Relaxed surfaces of AlNbO4 (C2/m)

Miller indices refer to the conventional cell with roughly a = 9.2 Å, b = 5.9 Å, c = 4.6 Å, beta = 91.0°. A slab's termination, or an adsorbate's site, needn't be the most stable one. Unless it was free, the lattice is the bulk crystal's, which may come from another functional.

A (201) slab (8 Al, 8 Nb and 32 O atoms), relaxed in r2SCAN:
48
Lattice="5.9885 0 0 -2.9943 6.3629 0 0 0 27.1247" pbc="T T F"
O 1.496 0.012 7.358
O 4.492 0.012 7.358
Nb 0 0.015 8.544
Nb 2.994 0.007 8.523
O 0 2.022 8.607
O 2.994 2.015 8.587
O 0 4.366 8.609
O 2.994 4.367 8.582
Al 1.511 3.193 8.864
Al 4.477 3.193 8.864
O 1.491 0.011 9.945
O 4.497 0.011 9.945
O 1.533 3.194 10.688
O 4.455 3.194 10.688
Al 1.504 0.012 11.807
Al 4.484 0.012 11.807
O 0 1.227 11.914
O 2.994 1.255 11.916
Nb 0 3.198 11.883
O 0 5.155 11.882
O 2.994 5.139 11.953
Nb 2.994 3.188 12.189
O -1.441 3.193 13.305
O 1.441 3.193 13.305
O 1.553 0.015 13.819
O 4.435 0.015 13.819
Nb 0 0.02 14.936
Nb 2.994 0.01 15.242
O 0 1.953 15.208
O 2.994 1.98 15.21
O 0 4.416 15.243
O 2.994 4.431 15.172
Al -1.49 3.195 15.318
Al 1.49 3.195 15.318
O 1.461 0.013 16.436
O 4.527 0.013 16.436
O -1.503 3.197 17.179
O 1.503 3.197 17.179
Al 1.483 0.015 18.26
Al 4.506 0.015 18.26
O 0 1.193 18.538
O 2.994 1.186 18.518
O 0 5.204 18.515
O 2.994 5.203 18.543
Nb 0 3.201 18.602
Nb 2.994 3.193 18.581
O -1.498 3.196 19.766
O 1.498 3.196 19.766
